Relaxed structures from a DFT study of one Ir atom on free-standing monolayer 1T-PtS2 with two S vacancies, one in each face and as close as they can be

They can include metastable forms and reference structures, such as a clean host or a free molecule. Learned potentials proposed many of the starting structures, and made any amorphous part.

A slab (IrPt16S30, net moment 3 μB), relaxed in r2SCAN+rVV10:
47
Lattice="14.0943 0 0 -7.0471 12.206 0 0 0 16" pbc="T T F"
S 4.48 2.604 6.535
S 0.88 2.466 6.581
S 11.454 2.534 6.602
S 7.931 2.586 6.584
S 2.574 5.595 6.649
S 6.166 5.697 6.589
S 9.578 5.743 6.562
S 0.848 8.614 6.624
S -2.661 8.655 6.631
S 4.388 8.691 6.634
S -0.906 11.699 6.606
S 2.647 11.699 6.589
S -0.85 5.48 6.732
S 7.867 8.784 6.67
S -4.515 11.743 6.652
Pt 13.173 1.381 7.742
Pt 9.679 1.537 7.836
Pt 2.701 1.569 7.809
Pt 6.175 1.552 7.832
Pt 4.424 4.616 7.828
Pt 7.924 4.638 7.827
Pt 11.42 4.564 7.834
Pt 0.864 10.677 7.84
Pt -0.902 7.59 7.883
Pt 2.613 7.623 7.88
Pt 6.146 7.709 7.898
Pt 9.635 7.713 7.877
Pt -2.689 10.707 7.851
Pt 4.377 10.706 7.9
Pt 0.913 4.44 7.969
Pt 7.803 10.868 7.968
S 4.404 0.536 9.09
S 7.92 0.515 9.082
S 11.444 0.505 9.06
S 2.771 3.536 9.119
S 6.181 3.596 9.064
S 9.67 3.575 9.074
S -2.699 6.585 9.082
S 0.862 6.555 9.15
S 4.4 6.631 9.114
S 7.899 6.663 9.121
S -0.914 9.663 9.092
S 2.595 9.66 9.092
S -4.462 9.77 9.121
S 6.111 9.769 9.165
Ir 0.961 0.787 9.465
S -0.182 2.69 9.456

A slab (IrPt16S30, net moment 3 μB), relaxed in r2SCAN+rVV10:
47
Lattice="14.0943 0 0 -7.0471 12.206 0 0 0 16" pbc="T T F"
S -2.636 8.615 6.425
S -4.466 11.747 6.379
S 4.429 2.568 6.507
S -0.858 5.54 6.531
S 9.74 5.508 6.535
S 2.668 5.552 6.492
S 6.209 5.583 6.537
S 0.899 8.643 6.465
S 4.487 8.725 6.5
S 7.917 8.656 6.459
S -0.869 11.692 6.477
S 0.773 2.418 6.612
S 8.012 2.519 6.57
S 2.705 11.694 6.575
S 11.609 2.315 6.682
Ir 13.427 0.985 7.422
Pt -2.692 10.68 7.639
Pt -6.245 10.844 7.6
Pt 2.601 1.49 7.655
Pt 6.16 1.513 7.745
Pt -4.396 7.628 7.701
Pt -0.872 7.62 7.711
Pt 2.682 7.641 7.703
Pt 0.887 10.668 7.741
Pt -2.564 4.52 7.841
Pt 0.903 4.556 7.786
Pt 4.422 4.561 7.774
Pt 7.968 4.554 7.806
Pt 6.215 7.669 7.762
Pt 4.47 10.692 7.839
Pt 9.728 1.46 7.892
S -4.506 9.735 8.819
S 4.352 0.471 8.925
S -0.931 9.659 8.934
S 7.875 0.478 9.023
S 2.645 3.488 9.002
S 6.178 3.537 9.024
S -2.649 6.628 8.953
S 0.921 6.644 8.964
S 4.432 6.632 8.982
S 7.964 6.626 9
S 2.618 9.624 8.985
S 6.257 9.754 8.97
S 9.739 3.531 9.085
S 11.195 0.247 9.386
S -0.777 3.972 9.375
Pt 12.803 1.834 9.621

A slab (IrPt16S30, net moment 3 μB), relaxed in r2SCAN+rVV10:
47
Lattice="14.0943 0 0 -7.0471 12.206 0 0 0 16" pbc="T T F"
S 4.468 2.557 6.645
S -0.878 5.569 6.634
S -2.645 8.629 6.635
S 0.902 8.636 6.635
S 0.861 2.456 6.678
S 7.941 2.522 6.693
S 11.43 2.509 6.66
S 2.654 5.575 6.673
S 6.173 5.583 6.693
S 9.692 5.574 6.675
S 7.907 8.612 6.661
S 4.454 8.682 6.697
S -4.471 11.69 6.679
S -0.873 11.684 6.673
S 2.718 11.69 6.697
Pt 2.652 1.509 7.891
Pt 6.172 1.505 7.933
Pt 0.877 4.538 7.889
Pt 4.408 4.56 7.933
Pt 7.935 4.56 7.93
Pt 11.461 4.552 7.904
Pt -0.87 7.613 7.875
Pt 2.665 7.629 7.9
Pt 9.692 7.616 7.905
Pt -2.66 10.664 7.889
Pt 0.911 10.667 7.9
Pt 9.709 1.505 7.95
Pt 13.194 1.488 7.954
Pt 6.177 7.623 7.95
Pt 7.904 10.649 7.954
Pt 4.466 10.694 7.992
S -0.872 3.537 9.123
S -2.62 6.603 9.143
S 0.882 6.596 9.13
S -4.402 9.649 9.124
S -0.875 9.64 9.13
S 4.383 0.481 9.154
S 7.94 0.476 9.181
S 11.49 0.49 9.206
S 2.627 3.522 9.154
S 6.171 3.541 9.179
S 9.705 3.548 9.179
S 4.401 6.605 9.181
S 7.944 6.598 9.179
S 2.638 9.639 9.153
S 6.188 9.673 9.206
Ir 0.869 0.479 9.365

A slab (IrPt16S30, net moment 3 μB), relaxed in r2SCAN+rVV10:
47
Lattice="14.0943 0 0 -7.0471 12.206 0 0 0 16" pbc="T T F"
Pt 6.218 11.7 6.623
S 0.896 2.493 6.834
S -0.851 5.566 6.838
S 2.681 5.562 6.833
S -2.611 8.62 6.837
S 0.925 8.631 6.834
S -4.397 11.663 6.831
S -0.833 11.685 6.837
S 2.698 11.699 6.841
S 4.44 2.51 6.861
S 7.963 2.524 6.874
S 11.49 2.518 6.892
S 6.208 5.57 6.871
S 9.722 5.557 6.868
S 4.468 8.647 6.852
S 7.97 8.675 6.933
Pt 2.63 1.476 8.045
Pt -0.842 1.541 8.079
Pt 6.18 1.498 8.105
Pt 9.744 1.509 8.116
Pt -2.6 4.55 8.111
Pt 0.914 4.547 8.075
Pt 4.429 4.531 8.094
Pt 7.961 4.554 8.125
Pt -4.367 7.608 8.106
Pt -0.841 7.609 8.081
Pt 2.69 7.608 8.075
Pt 6.215 7.619 8.114
Ir -6.116 10.641 8.054
Pt -2.612 10.661 8.07
Pt 0.93 10.663 8.084
Pt 4.439 10.666 8.11
S 4.378 0.477 9.322
S 7.964 0.488 9.337
S 11.544 0.481 9.34
S 2.643 3.5 9.332
S -2.588 6.59 9.341
S 0.922 6.592 9.324
S 4.43 6.572 9.331
S -0.836 9.637 9.33
S 2.666 9.623 9.346
S -4.37 9.672 9.311
S 6.238 9.7 9.323
S -0.818 3.549 9.359
S 6.188 3.532 9.365
S 9.73 3.542 9.377
S 7.968 6.593 9.37

A slab (IrPt16S30, net moment 3 μB), relaxed in r2SCAN+rVV10:
47
Lattice="14.0943 0 0 -7.0471 12.206 0 0 0 16" pbc="T T F"
S 0.872 2.484 6.377
S -0.925 5.634 6.423
S 11.434 2.548 6.457
S 4.417 2.572 6.505
S 7.918 2.605 6.535
S 2.623 5.627 6.476
S 9.619 5.7 6.534
S -2.7 8.712 6.529
S 0.866 8.683 6.464
S 2.731 11.748 6.499
S -0.926 11.759 6.49
S 6.166 5.698 6.57
S 4.412 8.721 6.574
S -4.591 11.685 6.612
S 7.789 8.915 6.683
Ir 7.544 11.154 7.424
Pt -0.799 1.396 7.6
Pt 0.835 4.554 7.637
Pt 2.569 1.527 7.654
Pt 4.369 4.598 7.745
Pt 11.434 4.603 7.699
Pt -0.905 7.66 7.709
Pt 2.614 7.659 7.74
Pt 0.89 10.727 7.702
Pt 6.139 1.568 7.773
Pt 9.728 1.566 7.76
Pt 7.906 4.642 7.805
Pt -4.436 7.744 7.84
Pt -2.671 10.729 7.785
Pt 4.427 10.75 7.836
Pt 6.107 7.714 7.892
S -0.89 3.455 8.817
S 2.563 3.553 8.925
S 0.831 6.589 8.932
S 7.939 0.541 8.981
S 4.322 0.566 9.001
S 11.555 0.561 8.968
S 6.131 3.6 9.023
S 9.7 3.602 8.999
S -2.652 6.617 8.952
S 4.33 6.6 9.023
S -0.855 9.7 8.963
S 2.575 9.681 8.984
S 7.906 6.687 9.085
S -4.017 9.566 9.374
S 5.791 9.592 9.385
Pt 7.971 10.192 9.623
